Relaxed structures from a DFT study of one Hf atom on free-standing graphene with a single C vacancy

They can include metastable forms and reference structures, such as a clean host or a free molecule. Learned potentials proposed many of the starting structures, and made any amorphous part.

A slab (C71Hf, net moment 2 μB), relaxed in r2SCAN+rVV10:
72
Lattice="14.7285 0 0 -7.3642 12.7552 0 0 0 14" pbc="T T F"
C 7.36 0.001 6.013
C 7.361 1.417 6.026
C 8.588 2.127 6.042
C 6.135 3.543 6.04
C 8.587 3.543 6.027
C 9.814 4.25 6.032
C 7.361 4.251 6.016
C -2.46 5.671 6.012
C -0.003 5.671 6.04
C 2.453 5.671 6.029
C 4.907 5.667 6.025
C 7.361 5.667 6.027
C 9.815 5.668 6.008
C -1.232 6.378 5.995
C 1.225 6.378 6.003
C 3.68 6.376 6.013
C 6.135 6.376 6.041
C 8.587 6.376 6.033
C 11.042 6.376 5.995
C -3.684 7.791 6.012
C -1.231 7.794 5.966
C 1.224 7.794 5.97
C 3.676 7.79 6.021
C -2.458 8.502 5.996
C -0.004 8.503 5.96
C 2.45 8.501 5.999
C -2.456 9.918 6.041
C -0.004 9.92 5.97
C 2.448 9.918 6.037
C -1.23 10.629 6.004
C 1.222 10.629 6
C -1.227 12.046 6.03
C 1.22 12.046 6.022
C 4.917 0.001 6.123
C 9.804 0 6.105
C 4.91 1.419 6.137
C 9.812 1.418 6.115
C 6.133 2.127 6.055
C 3.683 3.544 6.136
C 11.04 3.544 6.11
C 2.458 4.26 6.121
C 4.907 4.25 6.055
C 12.264 4.26 6.1
C 6.134 7.79 6.115
C 8.588 7.79 6.111
C 4.901 8.492 6.104
C 9.82 8.493 6.102
C 3.681 2.127 6.234
C 11.041 2.126 6.208
C -1.241 3.564 6.226
C 1.235 3.564 6.237
C -0.003 4.262 6.169
C 7.361 8.5 6.209
C -4.899 9.9 6.227
C 4.892 9.9 6.222
C -3.676 10.623 6.172
C 3.669 10.623 6.163
C -3.661 12.044 6.24
C 3.654 12.044 6.224
C 2.466 1.425 6.444
C 12.256 1.425 6.421
C 7.361 9.903 6.422
C -1.246 2.169 6.475
C 1.238 2.169 6.488
C -6.11 10.594 6.477
C 6.103 10.594 6.471
C -4.868 12.745 6.49
C 4.861 12.745 6.471
C 6.014 11.976 6.744
C -0.005 1.555 6.753
C -6.022 11.975 6.754
Hf 7.355 12.753 8.04
